Relaxed structures: Pbca HfO2(011) on P21/m ZrS3(001)

1 cell of HfO2(011) on 3 of ZrS3(001), with [100] along [100]; the film is strained by +2.1% and −3.0% in the plane and +0.6% along its normal. The learned potential PET-MAD placed the film on the substrate, for up to three pairs of terminations. DFT then relaxed up to 6 Å on each side of the interface, with the rest of the substrate held and the rest of the film rigid, and the same atoms of each slab alone.

The interface (32 Hf, 64 O, 54 S and 18 Zr atoms), relaxed in r2SCAN+rVV10:
168
Lattice="0 5.1429 0 -10.9101 0 0 0 0 57.6" pbc="T T F"
S -10.007 1.978 6.713
S -6.37 1.978 6.713
S -2.734 1.978 6.713
S -10 5.057 6.706
S -6.364 5.057 6.706
S -2.727 5.057 6.706
Zr -8.184 0.947 8.282
Zr -4.548 0.947 8.282
Zr -0.911 0.947 8.282
S -8.183 3.519 9.194
S -4.546 3.519 9.194
S -0.909 3.519 9.194
S -10.002 0.942 10.146
S -6.365 0.942 10.146
S -2.728 0.942 10.146
Zr -10.001 3.515 11.057
Zr -6.364 3.515 11.057
Zr -2.728 3.515 11.057
S -8.183 2.474 12.617
S -4.546 2.474 12.617
S -0.909 2.474 12.617
S -8.183 4.537 12.637
S -4.546 4.537 12.637
S -0.909 4.537 12.637
S -10.001 1.086 15.657
S -6.364 1.086 15.657
S -2.728 1.086 15.657
S -10.001 3.149 15.677
S -6.364 3.149 15.677
S -2.728 3.149 15.677
Zr -8.183 2.108 17.236
Zr -4.546 2.108 17.236
Zr -0.909 2.108 17.236
S -8.183 4.681 18.134
S -4.546 4.681 18.134
S -0.909 4.681 18.134
S -10.001 2.108 19.106
S -6.364 2.108 19.106
S -2.728 2.108 19.106
Zr -10.001 4.681 20.003
Zr -6.364 4.681 20.003
Zr -2.728 4.681 20.003
S -8.183 0.56 21.583
S -4.546 0.56 21.583
S -0.909 0.56 21.583
S -8.183 3.64 21.563
S -4.546 3.64 21.563
S -0.909 3.64 21.563
S -10.001 2.251 24.603
S -6.364 2.251 24.603
S -2.728 2.251 24.603
S -10.001 4.315 24.623
S -6.364 4.315 24.623
S -2.728 4.315 24.623
Zr -8.183 3.274 26.183
Zr -4.546 3.274 26.183
Zr -0.909 3.274 26.183
S -8.207 0.687 27.082
S -4.53 0.71 27.056
S -0.901 0.718 27.105
S -6.362 3.289 28.036
S -10.003 3.28 28.067
S -2.729 3.255 28.054
Zr -6.342 0.729 28.916
Zr -9.997 0.716 28.969
Zr -2.757 0.671 28.966
S -8.153 1.858 30.372
S -4.589 4.743 30.409
S -0.887 4.707 30.418
S -4.55 1.656 30.586
S -8.126 4.948 30.646
S -0.977 1.617 30.713
O -3.117 4.997 32.802
O -8.946 3.186 32.955
Hf -7.371 4.279 33.424
Hf -1.971 1.302 33.493
O -5.752 3.059 33.518
O -5.685 0.421 33.652
O -0.194 0.397 33.721
O -0.673 2.926 33.907
O -8.024 0.918 34.116
Hf -9.796 1.915 34.236
Hf -4.249 4.316 34.313
O -3.263 2.461 34.471
Hf -6.284 1.742 35.113
O -2.406 0.159 35.267
O -7.458 3.59 35.294
Hf -0.618 4.297 35.469
O -9.97 0.508 35.934
O -4.826 0.454 36.043
O -9.88 3.059 35.983
O -4.908 3.072 36.194
Hf -3.264 1.82 36.522
O -1.367 2.5 36.458
O -7.407 1.127 36.786
Hf -8.477 4.432 36.86
O -0.789 4.979 37.548
Hf -10.679 1.752 37.559
Hf -5.015 4.421 37.865
O -6.892 3.742 37.995
O -3.366 3.12 38.182
O -3.267 0.546 38.294
O -9.233 3.11 38.407
O -9.151 0.523 38.52
O -5.61 1.187 38.733
Hf -7.51 1.846 38.821
O -0.869 2.399 39.119
Hf -1.863 4.343 39.144
Hf -4.013 1.848 39.883
O -5.006 3.791 39.905
Hf -9.276 4.342 40.205
O -0.265 5.002 40.294
O -7.634 0.521 40.506
O -7.55 3.078 40.619
O -2.607 0.503 40.733
O -2.525 3.088 40.845
Hf -0.88 1.773 41.145
O -9.893 2.438 41.055
O -5.146 1.208 41.446
Hf -6.144 4.418 41.468
Hf -8.296 1.77 42.207
O -9.296 4.98 42.23
Hf -2.65 4.419 42.529
O -4.545 3.747 42.615
O -1.004 3.102 42.829
O -0.924 0.546 42.943
O -6.889 3.11 43.056
O -6.807 0.523 43.169
O -3.267 1.187 43.382
Hf -5.166 1.846 43.47
O -9.435 2.399 43.768
Hf -10.429 4.343 43.793
Hf -1.669 1.848 44.532
O -2.662 3.791 44.554
Hf -6.932 4.342 44.854
O -8.832 5.002 44.943
O -5.29 0.521 45.155
O -5.206 3.078 45.268
O -0.263 0.503 45.382
O -0.181 3.088 45.494
O -7.551 2.452 45.682
Hf -9.433 1.772 45.811
O -2.739 1.203 46.138
Hf -3.76 4.443 46.127
Hf -5.957 1.754 46.805
O -7.046 5.078 46.888
Hf -0.275 4.366 47.147
O -2.177 3.678 47.228
O -9.537 3.127 47.471
O -9.641 0.6 47.634
O -4.572 3.14 47.718
O -4.478 0.542 47.754
Hf -2.937 1.905 48.224
O -1.144 0.892 48.427
O -6.988 2.613 48.369
Hf -8.174 4.457 48.549
O -0.294 3.706 49.185
Hf -10.21 1.872 49.395
Hf -4.665 4.26 49.496
O -6.427 0.122 49.566
O -2.87 3.255 49.824
O -8.754 0.632 50.007
O -3.353 0.639 49.973
O -8.714 3.139 50.141
Hf -1.553 4.906 50.136
Hf -7.092 1.925 50.205
O -5.545 2.987 50.778
O -0.39 1.133 50.91

The strained slab of Pbca HfO2(011) alone (32 Hf and 64 O atoms), relaxed in r2SCAN+rVV10:
96
Lattice="0 5.1429 0 -10.9101 0 0 0 0 32" pbc="T T F"
O -3.151 5.057 6.94
O -8.903 3.187 7.062
Hf -7.36 4.262 7.623
Hf -1.986 1.28 7.707
O -5.738 3.051 7.704
O -5.697 0.416 7.833
O -0.188 0.403 7.866
O -0.667 2.93 8.042
O -8.026 0.91 8.288
Hf -9.783 1.925 8.352
Hf -4.244 4.322 8.452
O -3.252 2.482 8.659
Hf -6.278 1.733 9.289
O -2.397 0.16 9.424
O -7.466 3.576 9.465
Hf -0.602 4.287 9.618
O -9.972 0.509 10.086
O -9.875 3.053 10.127
O -4.811 0.448 10.207
O -4.918 3.063 10.373
O -1.365 2.501 10.615
Hf -3.269 1.827 10.698
O -7.404 1.115 10.955
Hf -8.488 4.432 11.029
Hf -10.683 1.748 11.713
O -0.79 4.976 11.706
Hf -5.021 4.418 12.029
O -6.899 3.739 12.159
O -3.366 3.119 12.35
O -3.27 0.542 12.457
O -9.235 3.107 12.571
O -9.153 0.52 12.683
O -5.613 1.183 12.897
Hf -7.513 1.843 12.984
O -0.871 2.396 13.282
Hf -1.865 4.34 13.307
Hf -4.015 1.845 14.046
O -5.009 3.787 14.068
Hf -9.278 4.339 14.369
O -0.268 4.998 14.457
O -7.636 0.517 14.669
O -7.553 3.075 14.782
O -2.61 0.499 14.896
O -2.527 3.085 15.009
O -9.896 2.434 15.219
Hf -0.883 1.769 15.309
O -5.148 1.205 15.609
Hf -6.146 4.414 15.631
Hf -8.298 1.767 16.37
O -9.298 4.977 16.393
Hf -2.652 4.415 16.692
O -4.547 3.744 16.779
O -1.006 3.098 16.992
O -0.926 0.542 17.106
O -6.892 3.107 17.22
O -6.81 0.52 17.332
O -3.269 1.183 17.546
Hf -5.169 1.843 17.633
O -9.437 2.396 17.931
Hf -10.431 4.34 17.956
Hf -1.671 1.845 18.695
O -2.665 3.787 18.717
Hf -6.935 4.339 19.018
O -8.834 4.998 19.106
O -5.293 0.517 19.318
O -5.209 3.075 19.431
O -0.266 0.499 19.545
O -0.184 3.085 19.658
O -7.553 2.449 19.846
Hf -9.436 1.768 19.974
O -2.741 1.2 20.301
Hf -3.762 4.439 20.29
Hf -5.959 1.751 20.968
O -7.049 5.074 21.051
Hf -0.277 4.363 21.311
O -2.179 3.675 21.391
O -9.539 3.123 21.634
O -9.644 0.597 21.798
O -4.48 0.539 21.917
O -4.574 3.137 21.881
Hf -2.94 1.902 22.388
O -6.991 2.61 22.532
O -1.146 0.888 22.59
Hf -8.177 4.454 22.712
O -0.297 3.703 23.349
Hf -10.212 1.868 23.558
O -6.429 0.118 23.73
Hf -4.668 4.256 23.659
O -2.873 3.252 23.987
O -3.355 0.636 24.137
O -8.756 0.629 24.17
O -8.717 3.136 24.305
Hf -1.556 4.903 24.3
Hf -7.094 1.921 24.368
O -5.547 2.984 24.942
O -0.392 1.13 25.073
